Relaxed structures from a DFT study of these cases:
- bulk polar (Pca21) HfO2; stress-free
- bulk CsCl-type IrAl; stress-free
- a shorted capacitor of polar (Pca21) HfO2 (001) between IrAl(110) electrodes; 8 cation planes thick, CsCl-type IrAl strained to fit the film, abrupt single-domain model

They can include metastable forms, forms that only their symmetry keeps from distorting, and reference structures, such as a clean host or a free molecule. Many lattices were held, and may come from another functional. Learned potentials proposed many of the starting structures, and made any amorphous part.

A periodic stack of film and electrode (30 Al, 48 Hf, 30 Ir and 96 O atoms), relaxed in r2SCAN+rVV10 with its third lattice vector free:
204
Lattice="5.2214 0 0 0 15.0354 0 -1.7444 -0.2905 31.2056" pbc="T T T"
Hf 2.489 12.617 0.038
O 0.844 1.491 0.666
O 3.364 10.933 0.684
O 0.774 11.584 0.696
O 3.398 5.969 0.76
O 0.868 6.521 0.758
O 3.399 0.936 0.917
O 4.036 8.544 1.01
O 4.057 3.508 1.135
O 1.472 3.896 1.123
O 1.43 8.949 1.2
O 4.014 13.51 1.245
O 1.385 13.962 1.155
Hf 0.2 2.513 2.419
Hf 2.785 4.886 2.444
Hf 0.195 7.545 2.449
Hf 2.797 9.906 2.477
Hf 0.193 12.582 2.522
Hf 2.791 14.908 2.554
O 4.561 0.843 3.232
O 1.912 1.544 3.225
O 4.545 5.871 3.179
O 1.914 6.564 3.211
O 4.568 10.862 3.152
O 1.958 11.597 3.17
O 3.835 3.511 3.687
O 1.217 3.897 3.685
O 3.845 8.516 3.665
O 1.238 8.925 3.716
O 1.241 13.927 3.745
O 3.865 13.516 3.761
Hf 2.456 2.558 4.989
Hf -0.155 4.874 4.971
Hf 2.45 7.55 4.991
Hf -0.15 9.879 4.991
Hf 2.462 12.566 5.028
Hf -0.151 14.914 5.034
O 3.306 0.839 5.686
O 0.712 1.575 5.709
O 3.321 5.856 5.681
O 0.707 6.578 5.69
O 3.311 10.847 5.665
O 0.692 11.593 5.664
O 4.015 3.508 6.235
O 1.402 3.929 6.236
O 4.012 8.51 6.234
O 1.399 8.931 6.249
O 4.005 13.524 6.267
O 1.399 13.936 6.26
Hf 0.193 2.558 7.515
Hf 2.805 4.883 7.507
Hf 0.198 7.559 7.516
Hf 2.807 9.877 7.518
Hf 0.187 12.565 7.523
Hf 2.797 14.906 7.526
O 4.565 0.835 8.176
O 1.949 1.588 8.192
O 4.56 5.854 8.194
O 1.95 6.591 8.199
O 4.564 10.844 8.183
O 1.96 11.601 8.161
O 3.862 3.512 8.765
O 1.253 3.932 8.772
O 3.868 8.507 8.779
O 1.256 8.935 8.783
O 3.861 13.526 8.769
O 1.249 13.94 8.763
Hf 2.453 2.562 10.026
Hf -0.154 4.89 10.03
Hf 2.453 7.569 10.047
Hf -0.164 9.874 10.048
Hf 2.456 12.556 10.021
Hf -0.155 14.901 10.021
O 3.286 0.821 10.649
O 0.685 1.598 10.687
O 3.304 5.846 10.697
O 0.698 6.602 10.716
O 3.286 10.824 10.675
O 0.674 11.613 10.651
O 4.003 3.512 11.285
O 1.396 3.939 11.303
O 3.996 8.492 11.326
O 1.388 8.942 11.321
O 4 13.518 11.272
O 1.379 13.937 11.26
Hf 0.2 2.583 12.532
Hf 2.816 4.91 12.549
Hf 0.185 12.533 12.527
Hf 2.781 14.891 12.487
Hf 0.224 7.575 12.578
Hf 2.824 9.881 12.573
O -0.663 0.832 13.104
O -0.596 10.756 13.103
O 2.005 11.649 13.096
O 1.968 1.611 13.161
O -0.607 5.823 13.178
O 2.001 6.646 13.206
O 3.886 3.512 13.807
O 1.278 3.964 13.838
O 3.843 13.522 13.767
O 1.256 13.962 13.756
O 3.922 8.475 13.898
O 1.303 8.961 13.879
Hf -0.2 -0.104 14.921
Hf 2.443 2.563 15.008
Hf 2.395 12.572 15.02
Hf -0.157 4.92 15.055
Hf 2.463 7.593 15.127
Hf -0.163 9.862 15.083
O 0.539 11.722 15.353
O 0.602 1.679 15.532
O 3.226 10.752 15.45
O 3.247 0.81 15.629
O 3.27 5.809 15.59
O 0.654 6.695 15.629
O 3.975 13.558 16.246
O 3.933 3.477 16.318
O 1.244 14.097 16.255
O 1.345 3.921 16.447
O 1.354 9.007 16.476
O 3.902 8.519 16.562
O 2.155 12.102 17.34
Hf 0.173 12.607 17.345
Hf 0.145 2.454 17.422
Hf 2.885 4.833 17.544
Hf 2.773 10.186 17.47
Hf 2.789 14.767 17.476
Hf 0.237 7.555 17.606
O -0.434 10.747 17.756
O -0.583 5.761 17.924
O 1.423 1.092 17.97
O 1.944 6.501 18.025
O 3.994 1.175 18.124
Al -0.074 10.879 19.682
Al 3.841 1.109 19.94
Al 1.892 6.226 19.9
Ir -0.659 13.458 19.925
Ir 1.239 1.048 20.075
Al 0.233 3.649 20.123
Ir 2.834 3.686 20.051
Ir -0.741 6.142 20.1
Ir 0.975 8.629 20.129
Al 3.598 8.579 20.131
Al 1.956 13.479 20.113
Ir 2.63 10.954 20.19
Al 0.207 14.795 22.044
Ir -0.63 2.287 22.144
Al 1.99 2.315 22.093
Al 3.691 4.836 22.121
Al 0.19 7.337 22.138
Al 3.681 12.33 22.096
Ir 2.845 -0.197 22.156
Ir 1.076 4.839 22.189
Ir 2.802 7.314 22.213
Al 1.896 9.821 22.22
Ir -0.691 9.855 22.229
Ir 1.037 12.339 22.202
Ir 1.08 1.035 24.218
Al 3.702 1.039 24.25
Al 0.22 3.547 24.228
Ir 2.835 3.553 24.197
Al 1.94 13.584 24.235
Ir -0.66 6.083 24.263
Al 1.943 6.073 24.269
Ir 1.059 8.574 24.271
Al 3.669 8.597 24.261
Al 0.188 11.098 24.281
Ir 2.797 11.094 24.282
Ir -0.684 13.591 24.255
Ir 2.815 -0.199 26.341
Ir -0.666 2.311 26.297
Al 1.942 2.279 26.27
Ir 1.122 4.783 26.303
Al 3.719 4.81 26.274
Ir 2.792 7.35 26.337
Ir -0.669 9.822 26.348
Ir 1.072 12.349 26.341
Al 0.19 -0.227 26.401
Al 0.19 7.341 26.359
Al 1.926 9.848 26.413
Al 3.675 12.318 26.431
Ir 2.885 3.529 28.195
Ir 1.03 1.183 28.303
Ir -0.575 5.966 28.266
Al 1.885 6.106 28.426
Al 3.598 8.556 28.441
Al 0.171 11.098 28.442
Al -1.448 1.01 28.518
Ir 1.075 8.489 28.455
Ir 2.756 10.973 28.511
Ir -0.712 13.537 28.491
Al 2.034 13.479 28.456
Al 0.302 3.656 28.632
O 3.055 6.128 29.743
O 2.534 1.121 29.844
O -0.957 3.237 29.877
O 1.623 3.829 29.922
O -0.598 8.549 29.943
O 1.578 13.773 30.122
Hf 0.813 2.194 31.113
Hf 3.332 9.745 31.148
Hf 3.317 4.637 31.158
Hf 0.697 7.288 31.176
Hf 3.203 14.666 31.198
